Relaxed structures: I-42d CuGaSe2(110) on R3c BiAlO3(11-20)

2 cells of CuGaSe2(110) on 2 of BiAlO3(11-20), with [1-10] along [2-201]; the film is strained by −2.3% and −4.1% in the plane and +2.5% along its normal. The learned potential PET-MAD placed the film on the substrate, for up to three pairs of terminations. DFT then relaxed up to 6 Å on each side of the interface, with the rest of the substrate held and the rest of the film rigid, and the same atoms of each slab alone.

The interface (28 Al, 28 Bi, 24 Cu, 24 Ga, 84 O and 48 Se atoms), relaxed in r2SCAN+rVV10:
236
Lattice="0.0728 7.5934 0 -10.7756 0 0 0 0 56" pbc="T T F"
O -8.687 2.393 6.52
O -3.3 2.393 6.52
O -9.256 5.845 6.701
O -3.868 5.845 6.701
Bi -9.886 3.89 7.309
Bi -4.498 3.89 7.309
O -7.458 0.109 7.375
O -2.07 0.109 7.375
Bi -10.605 0.002 7.758
Bi -5.217 0.002 7.758
Al -7.76 1.836 7.906
Al -2.372 1.836 7.906
Al -7.878 6.042 7.956
Al -2.491 6.042 7.956
O -7.944 4.226 8.221
O -2.556 4.226 8.221
O -6.248 1.928 8.9
O -0.86 1.928 8.9
O -6.259 6.167 9.023
O -0.872 6.167 9.023
O -9.077 6.447 9.229
O -3.689 6.447 9.229
O -8.953 1.906 9.274
O -3.565 1.906 9.274
O -10.22 4.067 10.217
O -4.832 4.067 10.217
Al -10.52 2.152 10.39
Al -5.133 2.152 10.39
Bi -8.012 3.925 10.522
Bi -2.624 3.925 10.522
Al -10.436 5.932 10.474
Al -5.048 5.932 10.474
Bi -8.094 0.223 10.658
Bi -2.706 0.223 10.658
O -10.375 0.295 10.825
O -4.987 0.295 10.825
O -8.861 5.855 11.713
O -3.473 5.855 11.713
O -6.376 2.397 11.766
O -0.988 2.397 11.766
O -9.05 2.326 11.865
O -3.662 2.326 11.865
O -6.157 5.865 11.992
O -0.769 5.865 11.992
O -7.623 0.262 12.967
O -2.235 0.262 12.967
Bi -10.713 0.044 13.18
Bi -5.325 0.044 13.18
Al -7.752 2.116 13.18
Al -2.364 2.116 13.18
Bi -10.676 3.841 13.18
Bi -5.289 3.841 13.18
Al -7.716 5.913 13.18
Al -2.328 5.913 13.18
O -7.587 4.058 13.395
O -2.199 4.058 13.395
O -6.194 2.068 14.369
O -0.806 2.068 14.369
O -9.063 6.168 14.454
O -3.676 6.168 14.454
O -6.37 6.168 14.583
O -0.982 6.168 14.583
O -8.887 2.068 14.668
O -3.5 2.068 14.668
O -10.28 4.058 15.642
O -4.893 4.058 15.642
Bi -8.019 0.044 15.856
Bi -2.631 0.044 15.856
Al -10.446 2.116 15.856
Al -5.058 2.116 15.856
Bi -7.983 3.841 15.856
Bi -2.595 3.841 15.856
Al -10.41 5.913 15.856
Al -5.022 5.913 15.856
O -10.317 0.262 16.07
O -4.929 0.262 16.07
O -8.851 5.865 17.045
O -3.463 5.865 17.045
O -6.406 2.372 17.129
O -1.018 2.372 17.129
O -9.1 2.372 17.259
O -3.712 2.372 17.259
O -6.157 5.865 17.343
O -0.769 5.865 17.343
O -7.623 0.262 18.318
O -2.235 0.262 18.318
Bi -10.713 0.044 18.532
Bi -5.325 0.044 18.532
Al -7.752 2.116 18.532
Al -2.364 2.116 18.532
Bi -10.676 3.841 18.532
Bi -5.289 3.841 18.532
Al -7.716 5.913 18.532
Al -2.328 5.913 18.532
O -7.587 4.058 18.746
O -2.199 4.058 18.746
O -3.711 6.119 19.737
O -6.272 2.092 19.808
O -0.886 2.079 19.828
O -9.086 6.142 19.763
O -8.988 2.084 19.895
O -3.605 2.134 19.907
O -6.381 6.148 19.97
O -0.993 6.165 19.977
O -10.306 4.07 21.021
Bi -8.066 0.174 21.133
Bi -8.042 3.943 21.078
Bi -2.65 3.923 21.087
O -4.922 4.079 21.106
Bi -2.665 0.146 21.167
Al -5.023 5.981 21.242
O -4.881 0.252 21.347
Al -10.437 2.108 21.262
Al -5.067 2.092 21.26
Al -10.434 5.965 21.291
O -10.261 0.258 21.405
O -3.384 5.829 22.233
O -8.792 5.807 22.292
O -3.56 2.32 22.418
O -8.925 2.361 22.372
O -6.161 2.248 22.783
O -0.691 2.187 22.884
O -5.978 5.911 22.942
O -0.638 5.855 22.895
O -7.841 0.251 23.547
O -2.411 0.227 23.556
Al -2.347 2.137 23.688
Al -7.755 2.191 23.694
Al -7.675 5.911 23.673
Al -2.303 5.879 23.669
Bi -5.206 4.024 23.883
O -2.077 4.015 23.883
O -7.421 4.065 23.947
Bi -10.619 3.978 24.014
Bi -10.007 0.285 24.321
Bi -4.643 0.19 24.377
O -8.99 2.058 25.041
O -3.553 6.006 25.001
O -3.349 1.976 25.221
O -8.716 6.091 25.185
Se -6.287 0.272 26.73
Cu -7.799 2.111 26.675
Se -6.326 4.002 26.719
Se -0.876 4.045 26.712
Cu -2.389 5.865 26.653
Se -0.976 0.182 26.76
Ga -2.366 2.202 26.783
Ga -7.705 6.01 26.759
Se -9.011 2.127 28.732
Cu -10.45 3.996 28.737
Se -3.589 5.934 28.724
Ga -10.434 0.215 28.789
Cu -5.099 0.208 28.768
Se -3.651 2.079 28.794
Ga -5.024 4.029 28.758
Se -8.991 5.861 28.775
Se -6.343 0.182 30.78
Se -0.967 0.236 30.804
Ga -7.731 2.115 30.772
Cu -2.364 2.136 30.787
Se -6.31 4.034 30.795
Se -0.907 3.985 30.767
Cu -7.721 5.919 30.782
Ga -2.313 5.906 30.767
Cu -10.471 0.223 32.808
Ga -5.048 0.22 32.809
Se -9.016 2.083 32.814
Se -3.628 2.133 32.798
Ga -10.399 4.017 32.809
Cu -5.047 4.02 32.808
Se -8.98 5.93 32.798
Se -3.592 5.88 32.814
Se -6.341 0.235 34.845
Se -0.952 0.184 34.827
Cu -7.759 2.124 34.833
Ga -2.335 2.118 34.834
Se -6.303 3.981 34.827
Se -0.917 4.032 34.845
Ga -7.686 5.915 34.834
Cu -2.335 5.921 34.833
Ga -10.436 0.22 36.866
Cu -5.083 0.223 36.864
Se -9.016 2.133 36.854
Se -3.628 2.083 36.871
Cu -10.435 4.02 36.864
Ga -5.012 4.017 36.866
Se -8.979 5.88 36.871
Se -3.592 5.93 36.854
Se -6.34 0.184 38.884
Se -0.953 0.235 38.902
Ga -7.723 2.118 38.89
Cu -2.372 2.124 38.889
Se -6.304 4.032 38.902
Se -0.915 3.981 38.884
Cu -7.723 5.921 38.889
Ga -2.299 5.915 38.89
Cu -10.471 0.223 40.921
Ga -5.048 0.22 40.922
Se -9.016 2.083 40.927
Se -3.628 2.133 40.911
Ga -10.399 4.017 40.922
Cu -5.047 4.02 40.921
Se -8.98 5.93 40.911
Se -3.592 5.88 40.927
Se -0.952 0.184 42.94
Cu -7.759 2.124 42.946
Ga -2.335 2.118 42.947
Se -6.303 3.981 42.94
Ga -7.686 5.915 42.947
Cu -2.335 5.921 42.946
Se -6.341 0.235 42.958
Se -0.917 4.032 42.958
Ga -10.44 0.248 44.965
Cu -5.065 0.225 44.957
Se -8.986 2.132 44.965
Se -3.624 2.108 45.019
Cu -10.416 4.022 44.957
Ga -5.016 4.045 44.965
Se -8.976 5.904 45.019
Se -3.562 5.928 44.965
Se -1.016 0.293 46.945
Se -6.368 4.089 46.945
Se -6.348 0.083 46.962
Ga -7.65 2.069 46.995
Se -0.924 3.88 46.962
Ga -2.226 5.865 46.995
Cu -2.644 2.108 47.263
Cu -7.996 5.905 47.263
Cu -9.996 0.149 48.394
Cu -4.572 3.945 48.394
Ga -4.531 0.364 48.474
Ga -9.882 4.161 48.474
Se -8.854 2.111 49.059
Se -3.43 5.908 49.059
Se -3.563 2.177 49.468
Se -8.915 5.974 49.468

The strained slab of I-42d CuGaSe2(110) alone (24 Cu, 24 Ga and 48 Se atoms), relaxed in r2SCAN+rVV10:
96
Lattice="0.0728 7.5934 0 -10.7756 0 0 0 0 38.4" pbc="T T F"
Se -6.251 0.271 7.603
Se -0.828 4.066 7.602
Se -0.785 0.201 8.009
Se -6.136 3.998 8.009
Ga -1.799 2.257 8.607
Ga -7.15 6.055 8.607
Cu -7.254 2.031 8.678
Cu -1.829 5.826 8.68
Cu -5.324 0.197 9.797
Cu -10.676 3.994 9.796
Ga -10.348 0.161 10.075
Se -3.618 1.964 10.119
Se -9.054 2.184 10.124
Ga -4.924 3.958 10.075
Se -8.969 5.761 10.118
Se -3.63 5.981 10.124
Se -6.308 0.202 12.051
Se -0.896 0.23 12.113
Ga -7.703 2.141 12.114
Cu -2.321 2.116 12.117
Se -6.247 4.026 12.113
Se -0.884 3.999 12.051
Cu -7.672 5.913 12.117
Ga -2.279 5.938 12.114
Cu -10.446 0.215 14.13
Ga -5.023 0.212 14.132
Se -8.991 2.075 14.137
Se -3.603 2.125 14.12
Ga -10.374 4.009 14.132
Cu -5.022 4.012 14.13
Se -8.954 5.922 14.12
Se -3.567 5.872 14.137
Se -0.927 0.177 16.149
Se -6.278 3.973 16.149
Se -6.316 0.228 16.168
Cu -7.734 2.116 16.155
Ga -2.31 2.11 16.156
Se -0.891 4.024 16.168
Ga -7.661 5.907 16.156
Cu -2.31 5.913 16.155
Ga -10.411 0.212 18.188
Cu -5.058 0.215 18.187
Se -8.991 2.125 18.177
Se -3.603 2.075 18.193
Cu -10.409 4.012 18.187
Ga -4.987 4.009 18.188
Se -8.954 5.872 18.193
Se -3.567 5.922 18.177
Se -6.314 0.177 20.206
Se -0.928 0.228 20.224
Ga -7.698 2.11 20.213
Cu -2.346 2.116 20.212
Se -6.279 4.024 20.224
Se -0.89 3.973 20.206
Cu -7.698 5.913 20.212
Ga -2.273 5.907 20.213
Cu -10.446 0.215 22.244
Ga -5.023 0.212 22.245
Se -8.991 2.075 22.25
Se -3.603 2.125 22.233
Ga -10.374 4.009 22.245
Cu -5.022 4.012 22.244
Se -8.954 5.922 22.233
Se -3.567 5.872 22.25
Se -6.316 0.228 24.281
Se -0.927 0.177 24.263
Cu -7.734 2.116 24.268
Ga -2.31 2.11 24.269
Se -6.278 3.973 24.263
Se -0.891 4.024 24.281
Ga -7.661 5.907 24.269
Cu -2.31 5.913 24.268
Ga -10.415 0.24 26.288
Cu -5.039 0.217 26.28
Se -8.961 2.124 26.287
Se -3.599 2.1 26.342
Cu -10.391 4.014 26.28
Ga -4.991 4.037 26.288
Se -8.95 5.896 26.342
Se -3.536 5.92 26.287
Se -6.323 0.075 28.284
Se -0.991 0.285 28.268
Ga -7.625 2.061 28.318
Se -0.898 3.872 28.284
Se -6.343 4.081 28.268
Ga -2.201 5.857 28.318
Cu -2.619 2.1 28.586
Cu -7.971 5.897 28.586
Cu -9.971 0.141 29.716
Cu -4.547 3.937 29.716
Ga -4.506 0.356 29.796
Ga -9.857 4.153 29.796
Se -8.829 2.103 30.381
Se -3.405 5.9 30.381
Se -3.538 2.169 30.791
Se -8.889 5.966 30.791

The interface (28 Al, 28 Bi, 24 Cu, 24 Ga, 84 O and 48 Se atoms), relaxed in r2SCAN+rVV10:
236
Lattice="0.0728 7.5934 0 -10.7756 0 0 0 0 56" pbc="T T F"
O -6.6 2.322 6.525
O -1.212 2.322 6.525
O -6.362 5.783 6.689
O -0.974 5.783 6.689
Bi -5.538 3.905 7.422
Bi -0.15 3.905 7.422
Bi -5.542 0.099 7.6
Bi -0.154 0.099 7.6
O -7.725 0.223 7.588
O -2.337 0.223 7.588
Al -7.655 2.039 7.987
Al -2.267 2.039 7.987
Al -7.65 5.962 8.027
Al -2.262 5.962 8.027
O -7.6 4.07 8.133
O -2.212 4.07 8.133
O -9.107 6.189 9.045
O -3.719 6.189 9.045
O -6.21 1.868 9.066
O -0.823 1.868 9.066
O -8.938 2.037 9.242
O -3.55 2.037 9.242
O -6.343 6.305 9.252
O -0.955 6.305 9.252
O -10.29 4.061 10.254
O -4.903 4.061 10.254
Al -10.466 2.127 10.463
Al -5.079 2.127 10.463
Al -10.407 5.93 10.468
Al -5.02 5.93 10.468
Bi -8.056 0.138 10.556
Bi -2.668 0.138 10.556
Bi -8.051 3.9 10.552
Bi -2.663 3.9 10.552
O -10.279 0.266 10.8
O -4.892 0.266 10.8
O -8.844 5.84 11.675
O -3.456 5.84 11.675
O -6.387 2.368 11.786
O -0.999 2.368 11.786
O -9.074 2.361 11.872
O -3.686 2.361 11.872
O -6.157 5.865 11.982
O -0.769 5.865 11.982
O -7.623 0.262 12.956
O -2.235 0.262 12.956
Bi -10.713 0.044 13.17
Bi -5.325 0.044 13.17
Al -7.752 2.116 13.17
Al -2.364 2.116 13.17
Bi -10.676 3.841 13.17
Bi -5.289 3.841 13.17
Al -7.716 5.913 13.17
Al -2.328 5.913 13.17
O -7.587 4.058 13.384
O -2.199 4.058 13.384
O -6.194 2.068 14.359
O -0.806 2.068 14.359
O -9.063 6.168 14.443
O -3.676 6.168 14.443
O -6.37 6.168 14.573
O -0.982 6.168 14.573
O -8.887 2.068 14.657
O -3.5 2.068 14.657
O -10.28 4.058 15.632
O -4.893 4.058 15.632
Bi -8.019 0.044 15.846
Bi -2.631 0.044 15.846
Al -10.446 2.116 15.846
Al -5.058 2.116 15.846
Bi -7.983 3.841 15.846
Bi -2.595 3.841 15.846
Al -10.41 5.913 15.846
Al -5.022 5.913 15.846
O -10.317 0.262 16.06
O -4.929 0.262 16.06
O -8.851 5.865 17.035
O -3.463 5.865 17.035
O -6.406 2.372 17.119
O -1.018 2.372 17.119
O -9.1 2.372 17.248
O -3.712 2.372 17.248
O -6.157 5.865 17.333
O -0.769 5.865 17.333
O -7.623 0.262 18.308
O -2.235 0.262 18.308
Bi -10.713 0.044 18.522
Bi -5.325 0.044 18.522
Al -7.752 2.116 18.522
Al -2.364 2.116 18.522
Bi -10.676 3.841 18.522
Bi -5.289 3.841 18.522
Al -7.716 5.913 18.522
Al -2.328 5.913 18.522
O -7.587 4.058 18.735
O -2.199 4.058 18.735
O -6.165 2.064 19.684
O -0.784 2.057 19.694
O -9.025 6.141 19.838
O -3.612 6.096 19.844
O -6.332 6.152 19.889
O -0.945 6.167 19.882
O -8.866 2.059 20.022
O -3.468 2.082 20.047
O -10.322 4.05 20.968
O -4.849 4.055 20.991
Bi -2.655 3.965 21.138
Bi -8.049 0.13 21.165
Bi -2.696 0.092 21.182
Al -10.467 2.141 21.228
Al -5.062 2.093 21.206
Bi -8.061 3.906 21.225
Al -10.414 5.915 21.185
Al -5.05 5.959 21.227
O -4.919 0.258 21.318
O -10.256 0.265 21.398
O -6.415 2.391 22.405
O -3.53 5.882 22.432
O -1.004 2.095 22.487
O -8.96 5.852 22.48
O -9.123 2.336 22.601
O -6.177 5.761 22.631
O -0.816 6.011 22.566
O -3.834 2.304 22.725
O -7.743 0.246 23.617
O -2.349 0.243 23.75
Al -7.709 2.123 23.675
Al -2.322 2.186 23.675
Al -7.618 5.907 23.67
Al -2.238 5.893 23.688
Bi -0.1 0.17 23.772
O -2.263 4.063 23.821
Bi -5.415 3.876 23.895
O -7.642 4.044 23.947
Bi -5.44 0.188 24.398
Bi -0.052 4.056 24.448
O -6.423 2.027 25.028
O -1.004 5.936 25.097
O -1.259 2.19 25.224
O -6.635 6.111 25.26
Se -3.78 0.218 26.725
Se -9.181 0.297 26.656
Cu -7.68 2.147 26.699
Se -3.73 4.068 26.68
Cu -2.249 5.946 26.707
Ga -2.313 2.105 26.787
Se -9.111 4.031 26.767
Ga -7.691 5.955 26.815
Ga -10.398 0.283 28.737
Se -6.407 2.158 28.729
Ga -4.972 4.069 28.746
Se -0.985 5.96 28.735
Cu -4.968 0.289 28.764
Se -1.011 2.223 28.789
Cu -10.323 4.089 28.78
Se -6.353 6.018 28.796
Se -9.117 0.264 30.784
Se -3.724 0.315 30.78
Ga -7.684 2.174 30.773
Cu -2.28 2.176 30.795
Se -9.073 4.109 30.787
Se -3.69 4.063 30.79
Cu -7.63 5.971 30.795
Ga -2.259 5.976 30.775
Cu -10.368 0.274 32.81
Ga -5.015 0.277 32.812
Se -6.399 2.211 32.817
Se -1.011 2.16 32.8
Ga -10.366 4.074 32.812
Cu -4.943 4.071 32.81
Se -6.362 5.957 32.8
Se -0.974 6.007 32.817
Se -9.111 0.313 34.83
Se -3.722 0.262 34.848
Cu -7.655 2.17 34.835
Ga -2.304 2.176 34.836
Se -9.074 4.058 34.848
Se -3.687 4.109 34.83
Ga -7.655 5.972 34.836
Cu -2.231 5.966 34.835
Ga -10.403 0.277 36.868
Cu -4.98 0.274 36.867
Se -6.399 2.16 36.857
Se -1.011 2.211 36.873
Cu -10.331 4.071 36.867
Ga -4.979 4.074 36.868
Se -6.362 6.007 36.873
Se -0.974 5.957 36.857
Se -9.11 0.262 38.904
Se -3.723 0.313 38.886
Ga -7.692 2.176 38.893
Cu -2.267 2.17 38.892
Se -9.075 4.109 38.886
Se -3.686 4.058 38.904
Cu -7.619 5.966 38.892
Ga -2.268 5.972 38.893
Cu -10.368 0.274 40.924
Ga -5.015 0.277 40.925
Se -6.399 2.211 40.93
Se -1.011 2.16 40.913
Ga -10.366 4.074 40.925
Cu -4.943 4.071 40.924
Se -6.362 5.957 40.913
Se -0.974 6.007 40.93
Se -9.111 0.313 42.943
Cu -7.655 2.17 42.949
Ga -2.304 2.176 42.949
Se -3.687 4.109 42.943
Ga -7.655 5.972 42.949
Cu -2.231 5.966 42.949
Se -3.722 0.262 42.961
Se -9.074 4.058 42.961
Ga -10.399 0.249 44.968
Cu -4.998 0.272 44.96
Se -6.429 2.162 44.967
Se -1.015 2.186 45.022
Ga -4.974 4.046 44.968
Cu -10.35 4.069 44.96
Se -6.366 5.983 45.022
Se -1.004 5.959 44.967
Se -9.047 0.204 46.948
Se -3.622 4.001 46.948
Se -3.715 0.414 46.964
Ga -7.764 2.225 46.998
Se -9.067 4.211 46.964
Ga -2.34 6.022 46.998
Cu -1.994 2.186 47.266
Cu -7.346 5.982 47.266
Cu -0.067 0.348 48.396
Cu -5.418 4.145 48.396
Ga -5.532 0.133 48.476
Ga -0.108 3.93 48.476
Se -6.561 2.183 49.061
Se -1.136 5.979 49.061
Se -1.076 2.116 49.471
Se -6.427 5.913 49.471

The interface (28 Al, 28 Bi, 24 Cu, 24 Ga, 84 O and 48 Se atoms), relaxed in r2SCAN+rVV10:
236
Lattice="0.0728 7.5934 0 -10.7756 0 0 0 0 56" pbc="T T F"
O -6.263 5.861 6.546
O -0.875 5.861 6.546
O -9.549 2.212 6.701
O -4.161 2.212 6.701
Bi -5.444 0.047 7.447
Bi -0.056 0.047 7.447
O -7.594 0.384 7.418
O -2.206 0.384 7.418
Al -8.064 2.104 7.74
Al -2.676 2.104 7.74
Bi -10.579 3.829 7.665
Bi -5.191 3.829 7.665
O -7.77 3.985 7.761
O -2.383 3.985 7.761
Al -7.569 5.832 7.786
Al -2.182 5.832 7.786
O -6.21 2.132 8.78
O -0.822 2.132 8.78
O -9.052 6.189 8.826
O -3.665 6.189 8.826
O -6.391 6.183 9.144
O -1.003 6.183 9.144
O -8.891 2.035 9.327
O -3.503 2.035 9.327
O -10.261 4.073 10.093
O -4.873 4.073 10.093
Bi -8.012 0.033 10.34
Bi -2.624 0.033 10.34
Al -10.481 2.102 10.331
Al -5.094 2.102 10.331
Al -10.412 5.932 10.342
Al -5.024 5.932 10.342
Bi -7.989 3.825 10.411
Bi -2.601 3.825 10.411
O -10.33 0.254 10.589
O -4.942 0.254 10.589
O -8.849 5.852 11.52
O -3.461 5.852 11.52
O -6.426 2.374 11.609
O -1.038 2.374 11.609
O -9.129 2.416 11.807
O -3.741 2.416 11.807
O -6.157 5.865 11.846
O -0.769 5.865 11.846
O -7.623 0.262 12.821
O -2.235 0.262 12.821
Bi -10.713 0.044 13.035
Bi -5.325 0.044 13.035
Al -7.752 2.116 13.035
Al -2.364 2.116 13.035
Bi -10.676 3.841 13.035
Bi -5.289 3.841 13.035
Al -7.716 5.913 13.035
Al -2.328 5.913 13.035
O -7.587 4.058 13.249
O -2.199 4.058 13.249
O -6.194 2.068 14.223
O -0.806 2.068 14.223
O -9.063 6.168 14.308
O -3.676 6.168 14.308
O -6.37 6.168 14.437
O -0.982 6.168 14.437
O -8.887 2.068 14.522
O -3.5 2.068 14.522
O -10.28 4.058 15.496
O -4.893 4.058 15.496
Bi -8.019 0.044 15.71
Bi -2.631 0.044 15.71
Al -10.446 2.116 15.71
Al -5.058 2.116 15.71
Bi -7.983 3.841 15.71
Bi -2.595 3.841 15.71
Al -10.41 5.913 15.71
Al -5.022 5.913 15.71
O -10.317 0.262 15.924
O -4.929 0.262 15.924
O -8.851 5.865 16.899
O -3.463 5.865 16.899
O -6.406 2.372 16.983
O -1.018 2.372 16.983
O -9.1 2.372 17.113
O -3.712 2.372 17.113
O -6.157 5.865 17.197
O -0.769 5.865 17.197
O -7.623 0.262 18.172
O -2.235 0.262 18.172
Bi -10.713 0.044 18.386
Bi -5.325 0.044 18.386
Al -7.752 2.116 18.386
Al -2.364 2.116 18.386
Bi -10.676 3.841 18.386
Bi -5.289 3.841 18.386
Al -7.716 5.913 18.386
Al -2.328 5.913 18.386
O -7.587 4.058 18.6
O -2.199 4.058 18.6
O -6.143 2.051 19.476
O -0.793 2.048 19.583
O -3.657 6.106 19.641
O -9.104 6.212 19.626
O -8.878 2.029 19.915
O -3.515 2.121 19.864
O -6.393 6.172 19.853
O -0.985 6.17 19.873
O -10.324 4.058 20.83
Bi -2.674 0.116 20.945
O -4.947 4.088 20.876
Bi -2.7 3.97 20.989
Bi -7.961 0.129 21.079
Al -5.083 2.1 21.051
Al -10.435 2.184 21.084
Bi -7.946 3.833 21.115
Al -10.338 5.891 21.069
Al -5.06 5.966 21.146
O -4.889 0.254 21.179
O -10.314 0.249 21.408
O -6.615 2.139 21.965
O -3.446 5.878 22.137
O -8.848 5.784 22.195
O -0.919 2.233 22.395
O -3.821 2.376 22.504
O -9.119 2.42 22.567
O -6.082 6.013 22.822
O -0.604 5.898 22.951
O -2.257 0.253 23.38
Al -7.543 2.056 23.48
Al -2.343 2.188 23.464
O -7.896 0.249 23.55
Bi -10.738 0.338 23.607
Al -7.811 5.926 23.624
Al -2.416 5.935 23.592
O -7.384 4.02 23.723
O -2.177 4.108 23.698
Bi -5.075 0.016 24.096
Bi -5.285 3.924 24.218
Bi -0.03 3.979 24.154
O -6.096 1.997 24.573
O -1.447 2.083 24.978
O -3.509 6.126 24.986
O -8.769 5.803 25.134
Cu -2.326 6.063 26.536
Ga -7.885 5.843 26.711
Se -6.129 7.454 26.678
Ga -1.568 2.209 26.833
Se -0.576 0.071 26.919
Se -6.288 3.943 26.894
Se -0.62 4.353 26.906
Cu -7.152 1.826 27.322
Se -3.399 2.049 28.54
Cu -4.926 0.211 28.683
Ga -4.742 4.019 28.774
Se -3.374 5.953 28.757
Se -8.87 2.08 28.878
Cu -10.195 4.044 28.949
Ga -10.224 0.089 28.994
Se -8.688 5.835 28.971
Cu -2.296 2.084 30.676
Se -6.069 0.197 30.794
Se -6.018 3.97 30.833
Ga -2.12 5.881 30.817
Se -0.824 0.235 30.933
Ga -7.501 2.101 30.853
Se -0.774 3.916 30.865
Cu -7.355 5.888 30.954
Cu -10.253 0.196 32.869
Ga -4.83 0.192 32.87
Se -8.798 2.055 32.875
Se -3.41 2.106 32.858
Ga -10.182 3.989 32.87
Cu -4.829 3.992 32.869
Se -8.762 5.902 32.858
Se -3.374 5.852 32.875
Se -6.123 0.208 34.906
Se -0.734 0.157 34.888
Cu -7.542 2.096 34.894
Ga -2.117 2.091 34.894
Se -6.086 3.954 34.888
Se -0.699 4.005 34.906
Ga -7.469 5.887 34.894
Cu -2.118 5.893 34.894
Ga -10.218 0.192 36.927
Cu -4.866 0.196 36.925
Se -8.798 2.106 36.915
Se -3.411 2.055 36.931
Cu -10.217 3.992 36.925
Ga -4.794 3.989 36.927
Se -8.762 5.852 36.931
Se -3.374 5.902 36.915
Se -6.122 0.157 38.944
Se -0.698 3.954 38.944
Se -0.735 0.208 38.962
Ga -7.505 2.091 38.951
Cu -2.154 2.096 38.95
Se -6.087 4.005 38.962
Cu -7.505 5.893 38.95
Ga -2.081 5.887 38.951
Cu -10.253 0.196 40.982
Ga -4.83 0.192 40.983
Se -8.798 2.055 40.988
Se -3.41 2.106 40.972
Ga -10.182 3.989 40.983
Cu -4.829 3.992 40.982
Se -8.762 5.902 40.972
Se -3.374 5.852 40.988
Se -6.123 0.208 43.019
Se -0.734 0.157 43.001
Cu -7.542 2.096 43.007
Ga -2.117 2.091 43.007
Se -6.086 3.954 43.001
Se -0.699 4.005 43.019
Ga -7.469 5.887 43.007
Cu -2.118 5.893 43.007
Ga -10.222 0.221 45.026
Cu -4.847 0.198 45.018
Se -8.768 2.104 45.025
Cu -10.198 3.994 45.018
Ga -4.798 4.017 45.026
Se -3.344 5.901 45.025
Se -3.407 2.08 45.08
Se -8.758 5.877 45.08
Se -6.13 0.056 47.022
Se -0.799 0.265 47.006
Se -0.706 3.852 47.022
Se -6.15 4.062 47.006
Ga -7.433 2.041 47.056
Ga -2.009 5.838 47.056
Cu -2.427 2.081 47.324
Cu -7.778 5.877 47.324
Cu -9.778 0.121 48.455
Ga -4.313 0.337 48.534
Cu -4.354 3.918 48.455
Ga -9.665 4.133 48.534
Se -8.636 2.084 49.119
Se -3.212 5.88 49.119
Se -3.345 2.15 49.529
Se -8.697 5.946 49.529
